Relaxed surfaces of Sr2P6O17 (P21)

Miller indices refer to the conventional cell with roughly a = 7.2 Å, b = 13.0 Å, c = 7.2 Å, beta = 105.3°. A slab's termination, or an adsorbate's site, needn't be the most stable one. Unless it was free, the lattice is the bulk crystal's, which may come from another functional.

A (100) slab (68 O, 24 P and 8 Sr atoms), relaxed in r2SCAN with the first 56 atoms held:
100
Lattice="7.2045 0 0 0 13.3179 0 0 0 31.296" pbc="T T F"
O 3.183 13.147 11.879
O 6.805 4.136 12.036
O 2.993 9.694 12.141
O 2.31 3.036 12.222
O 5.703 10.795 12.327
O 2.12 6.488 12.483
O 6.026 7.56 12.493
O 0.708 9.872 13.129
O 0.312 12.342 13.21
P 6.786 10.942 13.291
P 6.772 0.48 13.4
P 2.317 9.765 13.443
O 0.664 1.324 13.936
O 4.187 6.608 13.878
P 2.579 6.813 13.851
P 5.6 7.234 13.967
O 5.476 0.315 14.075
Sr 0.875 3.84 14.154
O 2.369 8.353 14.217
Sr 2.939 0.036 14.331
O 2.647 10.792 14.474
O 5.667 3.359 14.633
O 6.574 6.376 14.648
O 5.369 8.644 14.594
O 6.325 10.896 14.79
O 2.078 6.001 14.992
O 3.292 2.417 15.101
P 4.597 2.967 15.555
P 6.01 9.626 15.741
O 0.11 9.076 16.195
O 1.325 12.66 16.304
O 4.281 4.237 16.506
O 4.033 13.035 16.648
O 5.238 1.985 16.702
O 4.94 10.018 16.663
O 0.756 4.133 16.822
Sr 0.464 6.695 16.965
O 1.033 1.695 17.079
Sr 2.527 10.499 17.142
O 5.131 6.974 17.221
P 5.007 0.575 17.329
P 0.824 0.154 17.445
O 2.738 7.983 17.36
O 6.419 13.267 17.418
P 1.086 3.106 17.853
P 3.835 7.139 17.896
P 3.821 4.283 18.005
O 3.09 5.683 18.086
O 2.695 3.213 18.167
O 4.581 0.901 18.803
O 1.282 13.147 18.813
O 4.904 4.136 18.969
O 1.092 9.694 19.074
O 0.409 3.036 19.155
O 3.802 10.795 19.26
O 0.219 6.488 19.417
O 6.173 2.915 7.423
P 6.733 2.945 8.757
O 0.917 3.273 9.151
O 3.122 12.563 9.424
O 6.293 1.552 9.547
O 5.856 4.066 9.66
O 3.21 4.11 10.031
O 6.289 12.408 10.071
O 3.29 1.661 10.207
O 6.804 7.021 10.194
P 6.84 0.403 10.423
O 1.181 0.485 10.416
Sr 1.371 5.454 10.361
Sr 4.386 10.673 10.372
P 2.758 0.194 10.5
O 4.498 8.058 10.504
P 3.197 3.019 11.03
P 5.557 7.15 10.98
P 5.618 4.241 11.177
O 4.933 5.671 11.282
O 4.673 3.125 11.693
O 6.459 0.88 11.881
O 4.148 7.539 19.415
O 5.934 9.783 19.603
O 5.674 12.33 20.014
P 4.989 10.9 20.119
P 5.05 0.491 20.316
P 0.206 9.678 20.266
O 6.109 1.399 20.792
P 0.645 6.852 20.796
Sr 6.221 4.014 20.924
O 2.222 7.144 20.88
P 3.767 7.062 20.873
Sr 2.031 12.112 20.935
O 3.803 0.362 21.102
O 0.113 8.32 21.089
O 4.318 5.749 21.225
O 0.193 10.769 21.265
O 4.751 10.725 21.636
O 4.314 8.211 21.749
O 0.281 5.904 21.872
O 2.486 9.932 22.145
P 3.874 9.604 22.539
O 4.434 9.574 23.873

A (10-1) slab (68 O, 24 P and 8 Sr atoms), relaxed in r2SCAN with the first 38 atoms held:
100
Lattice="8.7291 0 0 0 13.3179 0 0 0 28.6549" pbc="T T F"
O 6.637 7.56 11.837
O 4.768 3.213 12.208
O 2.456 12.66 12.164
O 8.681 6.376 12.711
O 2.894 1.695 12.866
O 2.521 4.133 12.93
O 8.643 10.896 12.994
P 7.548 7.234 13.07
O 1.631 9.076 13.063
O 7.559 0.315 13.235
Sr 2.458 6.695 13.249
P 3.057 0.154 13.255
P 3.54 3.106 13.295
O 8.119 3.359 13.422
O 7.906 8.644 13.635
O 4.422 13.147 13.722
P 0.478 9.626 13.823
O 4.515 9.694 14.032
O 6.62 6.608 14.138
O 2.059 13.267 14.517
O 4.164 3.036 14.623
P 8.201 2.967 14.832
O 4.256 6.488 14.933
O 0.773 1.985 15.02
O 0.56 10.018 15.233
Sr 6.221 0.036 15.406
P 5.621 6.813 15.4
O 1.119 6.974 15.42
P 5.138 9.765 15.36
P 1.13 0.575 15.585
O 7.047 2.417 15.592
O 0.035 4.237 15.661
O 6.157 10.792 15.724
O 5.785 8.353 15.789
O 8.726 13.035 15.944
O 3.911 9.872 16.447
O 6.223 6.001 16.491
O 2.042 0.901 16.818
O 3.472 3.055 7.769
O 2.086 6.961 8.035
O 0.418 9.796 8.256
O 6.518 13.225 8.816
P 3.713 2.788 9.174
O 4.991 1.848 9.435
P 1.799 6.984 9.447
P 0.891 9.812 9.623
P 5.463 0.342 9.725
O 5.473 7.031 9.662
O 4.32 4.138 9.923
Sr 1.765 13.311 9.886
O 4.227 12.841 10.003
O 2.558 2.335 10.057
O 1.397 8.309 10.149
O 1.939 10.753 10.136
O 1.788 5.905 10.454
O 8.367 9.888 10.683
O 6.722 4.079 10.855
O 8.597 1.384 11.108
P 5.291 4.237 11.133
P 5.242 7.126 11.093
O 8.151 12.342 11.103
O 6.14 0.6 11.223
Sr 0.47 3.775 11.292
O 4.139 7.965 11.678
P 7.776 10.932 11.675
P 7.604 0.465 11.76
O 4.945 5.653 11.782
Sr 3.889 10.535 11.783
O 6.342 10.728 11.883
O 2.337 4.069 16.772
Sr 4.789 3.876 16.872
P 1.074 7.124 16.895
O 3.733 12.312 16.873
O 4.539 1.306 16.977
P 0.903 4.273 16.98
O 2.538 7.259 17.432
Sr 8.209 10.434 17.363
O 0.081 8.043 17.547
P 3.387 10.896 17.522
P 3.436 0.467 17.562
O 0.527 5.683 17.552
O 1.956 10.738 17.8
O 0.311 3.229 17.972
O 6.89 12.564 18.201
O 7.281 1.65 18.506
O 6.739 4.094 18.519
O 6.121 8.994 18.598
O 4.451 6.182 18.652
O 4.358 10.797 18.732
Sr 6.914 6.652 18.769
P 3.216 7.001 18.93
O 3.205 0.372 18.993
P 7.788 3.153 19.032
P 6.88 0.325 19.208
O 3.687 8.507 19.219
P 4.966 9.447 19.481
O 2.16 6.566 19.839
O 8.26 3.137 20.399
O 6.592 0.302 20.62
O 5.206 9.714 20.886

A (001) slab (68 O, 24 P and 8 Sr atoms), relaxed in r2SCAN:
100
Lattice="7.1891 0 0 0 13.3179 0 0 0 30.499" pbc="T T F"
O 2.384 9.516 7.54
O 4.302 11.234 8.054
P 3.036 10.519 8.355
O 0.773 0.679 8.568
O 1.922 11.755 8.627
O 3.259 0.569 9.104
Sr 5.659 12.849 9.112
P 1.924 13.211 9.114
Sr 2.117 2.92 9.698
O 2.6 5.154 9.798
O 3.195 10.044 9.931
O 6.895 10.969 9.895
O 2.911 7.557 10.171
O 5.903 6.808 10.256
O 1.46 13.177 10.734
O 1.041 9.012 10.755
P 2.694 6.119 10.927
P 2.625 8.917 10.862
P 0.003 10.167 11.093
O 3.849 2.534 11.321
O 0.834 3.045 11.627
O 6.144 4.692 11.635
P 5.603 6.253 11.569
O 5.551 13.078 11.553
O 4.027 5.903 11.746
O 1.603 6.233 11.924
O 6.136 9.731 12.002
P 1.769 12.414 12.034
O 1.063 11.075 12.061
O 3.288 12.196 12.082
O 3.148 9.048 12.224
P 7.012 3.705 12.492
P 4.4 2.395 12.672
P 4.667 12.848 12.712
O 5.934 2.492 12.772
O 5.96 6.914 12.865
O 1.29 13.261 13.201
O 4.114 0.947 13.286
O 3.766 3.397 13.686
O 0.186 4.206 13.843
O 5.02 12.021 13.876
Sr 4.924 9.354 14.053
Sr 0.74 6.625 14.265
O 0.46 9.215 14.675
O 2.745 10.485 14.692
P 0.918 13.19 14.841
O 6.881 0.69 14.934
O 3.143 6.98 14.958
O 0.561 11.664 15.091
P 1.377 10.267 15.186
P 3.907 3.608 15.313
O 4.723 5.005 15.408
O 2.141 0.321 15.541
O 5.592 7.349 15.565
P 4.366 6.531 15.658
O 4.824 2.556 15.824
O 2.539 3.826 15.807
Sr 4.544 13.284 16.234
Sr 0.36 2.695 16.446
O 0.264 5.362 16.623
O 5.098 10.865 16.656
O 1.518 10.056 16.813
O 1.17 7.606 17.213
O 3.994 6.602 17.298
O 6.514 0.255 17.634
O 6.54 9.151 17.727
P 0.617 6.189 17.787
P 0.884 9.053 17.827
P 5.461 10.364 18.007
O 2.136 2.389 18.275
O 4.221 4.416 18.438
O 1.996 5.537 18.417
O 6.337 3.072 18.497
P 3.515 5.755 18.465
O 3.681 12.892 18.575
O 1.257 12.562 18.753
O 6.922 6.419 18.946
O 4.45 9.704 18.872
O 6.329 11.351 18.864
P 6.87 12.912 18.93
O 1.435 9.193 19.178
P 5.281 3.508 19.406
P 2.659 2.258 19.637
P 2.59 12.778 19.572
O 4.243 2.353 19.744
O 3.824 6.518 19.765
O 6.57 0.149 20.243
O 2.373 0.899 20.328
O 2.089 3.385 20.568
O 5.578 4.31 20.604
O 2.684 11.813 20.701
Sr 3.167 9.579 20.801
Sr 6.814 6.19 21.387
P 3.36 6.552 21.385
O 2.025 7.228 21.395
O 3.363 5.096 21.872
O 4.511 7.337 21.931
P 2.248 3.86 22.144
O 0.982 4.575 22.445
O 2.9 2.857 22.959

A (010) slab (68 O, 24 P and 8 Sr atoms), relaxed in r2SCAN with the first 40 atoms held:
100
Lattice="7.2045 0 0 -3.4024 13.8665 0 0 0 28.7179" pbc="T T F"
O 4.211 3.426 11.712
O -1.092 10.36 11.712
O -0.708 4.414 11.889
O 1.193 11.347 11.889
O 0.363 1.015 12.035
O 2.264 7.948 12.035
Sr 2.776 1.494 12.516
Sr 4.677 8.428 12.516
O 1.502 3.612 12.812
O 4.558 5.759 12.809
O 3.403 10.546 12.812
O -0.746 12.693 12.809
O 0.879 6.075 12.913
O 2.78 13.008 12.913
P 0.419 4.576 12.959
P 2.32 11.509 12.959
O -0.312 4.495 14.359
O 1.589 11.428 14.359
O 3.979 0.656 14.678
O -1.325 7.589 14.678
O 1.27 1 15.052
O 3.171 7.933 15.052
O 4.021 3.165 15.164
O -1.282 10.098 15.164
O 6.088 1.77 15.284
O 0.785 8.704 15.284
Sr 4.266 5.616 15.371
Sr -1.038 12.549 15.371
P 4.48 1.797 15.489
P -0.824 8.73 15.489
O 1.728 5.36 15.65
O 3.629 12.293 15.65
P 0.432 4.685 15.815
P 2.333 11.618 15.815
P 0.297 1.681 15.91
P 2.198 8.615 15.91
O 0.722 3.155 16.236
O 2.623 10.088 16.236
O -0.664 5.222 16.659
O 1.237 12.155 16.659
O 2.334 2.376 7.767
O -0.187 13.123 8.021
O 5.053 6.425 8.097
O 2.637 13.07 8.317
O 5.137 3.843 8.51
O 0.652 5.963 8.472
O 3.02 5.173 8.63
O -0.238 10.57 8.583
Sr 4.669 1.403 8.673
Sr -0.532 8.092 8.725
O -2.309 11.888 8.673
P 4.624 5.192 8.8
P -0.642 11.979 8.81
O 0.177 1.565 8.949
O 1.988 8.531 8.941
P 1.541 2.179 9.026
P 3.531 12.343 9.195
P 1.608 5.18 9.264
O 2.774 10.866 9.445
P 3.054 9.363 9.466
O 1.207 3.749 9.621
O 4.388 8.936 9.891
O 2.465 1.602 10.091
O 4.824 5.535 10.387
O -0.464 12.396 10.362
O 1.873 5.869 10.687
O 3.744 12.812 10.657
O 5.182 0.542 11.081
O -0.083 7.49 11.082
P 6.49 0.115 11.633
P 1.214 6.986 11.624
P 4.881 4.735 11.762
P -0.424 11.667 11.769
O 4.279 1.429 17.038
O -1.036 8.353 17.006
O 1.99 7.981 17.315
O 0.072 1.093 17.353
O 3.878 6.318 17.835
O -1.418 13.335 17.803
P -2.711 13.813 18.33
P 2.594 6.886 18.383
O -0.495 10.399 18.416
P 4.289 2.056 18.505
O 2.673 2.702 18.529
P -1.196 9.093 18.462
O 4.438 9.364 18.477
O 5.143 3.249 18.616
O 1.489 5.951 18.701
O 3.405 12.993 18.85
Sr -0.937 5.67 19.015
Sr 1.006 12.142 19.1
O -0.822 8.02 19.418
O 4.257 0.937 19.467
O 2.33 10.235 19.462
O 1.061 1.006 19.612
P 1.581 2.456 19.583
O 2.894 7.785 19.637
P 3.461 9.328 19.798
O 0.686 3.524 20.007
O 4.211 9.428 21.046

A (100) slab (102 O, 36 P and 12 Sr atoms), relaxed in r2SCAN with the first 58 atoms held:
150
Lattice="7.2045 0 0 0 13.3179 0 0 0 38.2293" pbc="T T F"
O 6.325 10.896 14.79
O 2.078 6.001 14.992
O 3.292 2.417 15.101
P 4.597 2.967 15.555
P 6.01 9.626 15.741
O 0.11 9.076 16.195
O 1.325 12.66 16.304
O 4.281 4.237 16.506
O 4.033 13.035 16.648
O 5.238 1.985 16.702
O 4.94 10.018 16.663
O 0.756 4.133 16.822
Sr 0.464 6.695 16.965
O 1.033 1.695 17.079
Sr 2.527 10.499 17.142
O 5.131 6.974 17.221
P 5.007 0.575 17.329
P 0.824 0.154 17.445
O 2.738 7.983 17.36
O 6.419 13.267 17.418
P 1.086 3.106 17.853
P 3.835 7.139 17.896
P 3.821 4.283 18.005
O 3.09 5.683 18.086
O 2.695 3.213 18.167
O 4.581 0.901 18.803
O 1.282 13.147 18.813
O 4.904 4.136 18.969
O 1.092 9.694 19.074
O 0.409 3.036 19.155
O 3.802 10.795 19.26
O 0.219 6.488 19.417
O 4.125 7.56 19.427
O 6.011 9.872 20.062
O 5.616 12.342 20.143
P 4.885 10.942 20.224
P 4.871 0.48 20.333
P 0.416 9.765 20.377
O 2.286 6.608 20.811
P 0.678 6.813 20.784
O 5.967 1.324 20.87
P 3.699 7.234 20.9
O 3.575 0.315 21.008
Sr 6.178 3.84 21.087
O 0.468 8.353 21.151
Sr 1.038 0.036 21.264
O 0.746 10.792 21.407
O 3.468 8.644 21.527
O 3.766 3.359 21.566
O 4.673 6.376 21.581
O 4.424 10.896 21.723
O 0.177 6.001 21.925
O 1.391 2.417 22.034
P 2.696 2.967 22.488
P 4.109 9.626 22.674
O 5.413 9.076 23.129
O 6.628 12.66 23.237
O 2.38 4.237 23.439
O 5.89 2.935 7.325
P 6.579 3.092 8.59
O 0.703 3.705 8.807
O 6.453 1.642 9.414
O 3.339 12.501 9.406
O 5.584 3.96 9.621
O 1.388 0.655 9.999
Sr 1.582 5.617 10.146
O 6.477 12.499 10.087
O 6.814 6.979 10.186
P 7.051 0.519 10.275
O 2.9 3.755 10.413
O 4.479 7.993 10.364
Sr 4.456 10.594 10.391
P 2.797 0.037 10.487
O 3.683 1.376 10.588
P 5.541 7.128 10.924
P 5.678 4.268 11.13
O 4.904 5.658 11.243
P 3.313 2.721 11.372
O 7.032 4.343 11.732
O 6.875 1.046 11.766
O 2.679 12.738 11.837
O 4.801 3.208 11.88
O 2.994 9.684 12.123
O 5.727 10.653 12.349
O 5.916 7.62 12.428
O 2.103 6.404 12.473
O 2.487 2.417 12.563
O 0.734 9.882 13.14
O 0.247 12.343 13.169
P 6.708 0.498 13.263
P 6.798 10.929 13.299
P 2.337 9.76 13.435
O 5.288 0.31 13.61
P 2.568 6.785 13.828
O 4.176 6.6 13.877
P 5.579 7.256 13.919
O 0.438 1.281 14.11
Sr 2.828 0.09 14.242
Sr 0.881 3.777 14.156
O 2.359 8.329 14.17
O 2.686 10.772 14.472
O 5.672 3.375 14.644
O 6.589 6.401 14.553
O 5.362 8.648 14.59
O 3.344 1.989 23.64
O 3.034 10.034 23.585
O 2.116 13.06 23.676
O 6.02 4.113 23.757
Sr 5.878 6.749 23.987
O 6.347 1.67 24.06
O 1.063 7.94 24.119
Sr 0.62 10.436 24.073
P 3.126 0.597 24.311
P 6.138 0.126 24.401
O 4.53 13.259 24.352
O 3.418 6.969 24.619
P 6.369 3.101 24.794
P 1.908 4.27 24.93
P 1.997 7.156 24.966
O 0.768 3.223 25.089
O 1.255 5.684 25.06
O 6.219 9.076 25.666
O 2.79 0.961 25.802
O 6.603 13.063 25.756
O 2.979 3.994 25.88
O 5.712 3.025 26.107
O 3.905 9.867 26.35
O 6.027 6.079 26.392
O 1.831 7.705 26.463
O 1.674 11.001 26.498
P 5.393 9.38 26.857
O 3.802 12.317 26.987
P 3.028 10.926 27.099
P 3.165 0.469 27.305
O 5.023 8.035 27.641
P 5.909 6.696 27.742
Sr 4.25 3.935 27.838
O 5.806 10.414 27.816
O 4.227 1.334 27.865
O 1.891 0.32 28.043
P 1.655 7.178 27.954
O 2.229 5.84 28.142
Sr 7.124 12.276 28.084
O 0.113 7.314 28.231
O 3.122 10.619 28.608
O 5.366 5.842 28.823
O 2.252 8.301 28.815
O 0.798 10.364 29.422
P 2.127 9.751 29.64
O 2.815 9.594 30.904

A (001) slab (102 O, 36 P and 12 Sr atoms), relaxed in r2SCAN with the first 66 atoms held:
150
Lattice="7.1891 0 0 0 13.3179 0 0 0 37.447" pbc="T T F"
Sr 0.645 6.623 14.404
O 0.43 9.185 14.648
O 3.074 6.83 14.817
O 2.771 10.282 14.931
P 1.012 13.164 14.878
O 0.604 11.623 14.984
O 6.969 0.657 15.06
P 1.336 10.212 15.239
P 3.948 3.553 15.26
O 5.504 7.316 15.439
O 4.68 4.964 15.515
O 2.513 3.623 15.568
P 4.272 6.505 15.621
O 2.21 0.171 15.682
O 4.855 2.526 15.851
Sr 4.639 13.282 16.095
Sr 0.27 2.819 16.441
O 5.288 10.9 16.639
O 0.424 5.335 16.702
O 1.214 10.104 16.874
O 3.872 6.71 17.179
O 1.031 7.635 17.234
O 6.585 0.283 17.763
P 0.651 6.179 17.901
P 0.76 9.034 17.917
O 6.382 9.081 17.965
P 5.381 10.351 18.018
O 1.976 2.523 18.231
O 4.25 4.674 18.508
O 3.721 13.003 18.474
O 6.359 3.3 18.641
O 2.051 5.758 18.586
P 3.584 6.084 18.565
O 4.209 9.959 18.806
O 6.318 11.333 18.939
O 1.328 12.417 18.861
P 6.984 12.743 18.882
O 6.847 6.344 18.973
O 1.403 9.182 19.216
P 5.187 3.692 19.429
P 2.619 2.375 19.53
O 4.186 2.422 19.482
P 2.728 12.838 19.546
O 3.984 6.942 19.684
O 2.348 0.976 20.213
O 6.696 0.051 20.268
O 2.165 3.445 20.573
O 2.955 11.994 20.745
O 5.28 4.242 20.808
Sr 3.109 9.478 21.006
Sr 5.929 6.623 21.352
O 5.714 9.185 21.596
O 1.169 6.83 21.765
P 6.296 13.164 21.826
O 0.866 10.282 21.879
O 5.888 11.623 21.932
O 5.064 0.657 22.008
P 2.043 3.553 22.208
P 6.621 10.212 22.187
O 3.599 7.316 22.387
O 0.608 3.623 22.516
O 2.775 4.964 22.463
O 0.305 0.171 22.63
P 2.367 6.505 22.569
O 2.949 2.526 22.799
Sr 2.734 13.282 23.043
O 2.339 9.6 7.543
O 4.287 11.291 8.034
P 3.022 10.583 8.357
O 0.772 0.754 8.583
O 1.925 11.831 8.668
O 3.266 0.645 9.095
Sr 5.658 12.902 9.071
P 1.929 13.294 9.124
Sr 2.144 2.998 9.737
O 2.57 5.233 9.832
O 3.209 10.095 9.92
O 6.913 11.039 9.861
O 5.941 6.737 10.177
O 2.933 7.621 10.231
O 1.048 9.095 10.761
O 1.474 13.296 10.762
P 2.629 8.993 10.879
P 2.709 6.171 10.981
P 7.188 10.246 11.07
O 3.939 2.505 11.268
P 5.653 6.249 11.52
O 5.584 13.035 11.526
O 6.199 4.682 11.635
O 4.076 5.914 11.731
O 1.031 3.183 11.769
O 1.649 6.293 12.007
O 6.116 9.81 11.957
P 1.776 12.496 12.039
O 1.03 11.182 12.063
O 3.291 12.232 12.054
O 3.136 9.181 12.239
P 7.071 3.732 12.531
P 4.533 2.38 12.602
O 6.078 2.41 12.623
P 4.687 12.832 12.677
O 6.027 6.962 12.779
O 1.382 0.023 13.253
O 4.204 0.954 13.263
O 4.017 3.427 13.62
O 0.047 4.203 13.932
O 5.003 12.001 13.853
Sr 4.935 9.309 14
Sr 5.633 2.65 23.447
O 3.332 10.862 23.515
O 5.565 5.342 23.594
O 6.551 10.086 23.827
O 1.997 6.682 24.194
O 6.364 7.613 24.184
O 4.541 0.303 24.668
P 5.881 6.173 24.77
P 6.035 9.039 24.845
O 4.491 9.069 24.824
P 3.497 10.391 24.916
O 0.243 2.522 25.208
O 2.349 4.523 25.384
O 0.088 5.573 25.393
P 1.603 5.837 25.408
O 1.73 12.952 25.44
O 4.453 3.151 25.49
O 2.348 9.842 25.678
O 6.492 12.573 25.716
O 4.369 11.341 25.812
O 4.985 6.376 25.921
P 4.915 12.908 25.927
O 6.629 9.164 26.179
P 3.38 3.587 26.377
P 0.67 12.83 26.466
P 0.75 2.335 26.568
O 2.331 2.436 26.686
O 1.905 6.637 26.685
O 0.446 0.962 27.216
O 4.627 0.078 27.27
O 0.17 3.436 27.527
O 3.656 4.38 27.586
O 0.809 11.892 27.615
Sr 1.235 9.657 27.71
P 1.45 6.635 28.323
Sr 4.91 6.243 28.376
O 0.113 7.304 28.352
O 1.454 5.172 28.779
O 2.607 7.413 28.864
P 0.357 3.924 29.09
O 6.282 4.632 29.413
O 1.04 2.942 29.904
